Relaxed surfaces of LuN (Fm-3m)

Miller indices refer to the conventional cell with roughly a = 4.7 Å. A slab's termination, or an adsorbate's site, needn't be the most stable one. Unless it was free, the lattice is the bulk crystal's, which may come from another functional.

A (100) slab (7 Lu and 7 N atoms), relaxed in r2SCAN+rVV10:
14
Lattice="3.3394 0 0 0 3.3394 0 0 0 29.4078" pbc="T T F"
Lu 0 0 7.676
N 1.67 1.67 7.701
N 0 0 9.97
Lu 1.67 1.67 9.985
Lu 0 0 12.344
N 1.67 1.67 12.348
N 0 0 14.704
Lu 1.67 1.67 14.704
Lu 0 0 17.064
N 1.67 1.67 17.06
N 0 0 19.438
Lu 1.67 1.67 19.423
Lu 0 0 21.732
N 1.67 1.67 21.707

A (100) slab (10 Lu and 10 N atoms), relaxed in r2SCAN+rVV10 with the first 4 atoms held:
20
Lattice="3.3394 0 0 0 3.3394 0 0 0 36.4917" pbc="T T F"
Lu 0 0 17.065
N 1.67 1.67 17.065
N 0 0 19.426
Lu 1.67 1.67 19.426
Lu 0 0 7.675
N 1.67 1.67 7.7
N 0 0 9.968
Lu 1.67 1.67 9.984
Lu 0 0 12.344
N 1.67 1.67 12.348
N 0 0 14.703
Lu 1.67 1.67 14.705
Lu 0 0 21.787
N 1.67 1.67 21.789
N 0 0 24.144
Lu 1.67 1.67 24.148
Lu 0 0 26.508
N 1.67 1.67 26.523
N 0 0 28.792
Lu 1.67 1.67 28.817
